Relaxed crystal structures

Np2P (P-3m1), relaxed in PBE:
{"group": "P-3m1", "cell": {"a": 3.546, "c": 4.999}, "sites": [["Np", "2d", "1/3", "2/3", 0.3618], ["P", "1a", 0, 0, 0]]}

Np2Zn17 (R-3m), relaxed in r2SCAN:
{"group": "R-3m", "cell": {"a": 8.912, "c": 13.052}, "sites": [["Np", "6c", 0, 0, 0.3356], ["Zn", "6c", 0, 0, 0.0993], ["Zn", "9d", 0.5, 0, 0.5], ["Zn", "18f", 0.2934, 0, 0], ["Zn", "18h", 0.4964, 0.5036, 0.1532]]}

NpZn2 (P6/mmm), relaxed in r2SCAN:
{"group": "P6/mmm", "cell": {"a": 4.712, "c": 2.866}, "sites": [["Np", "1a", 0, 0, 0], ["Zn", "2d", "1/3", "2/3", 0.5]]}

NpZn2 (P6/mmm), relaxed in PBE:
{"group": "P6/mmm", "cell": {"a": 4.755, "c": 2.818}, "sites": [["Np", "1a", 0, 0, 0], ["Zn", "2d", "1/3", "2/3", 0.5]]}
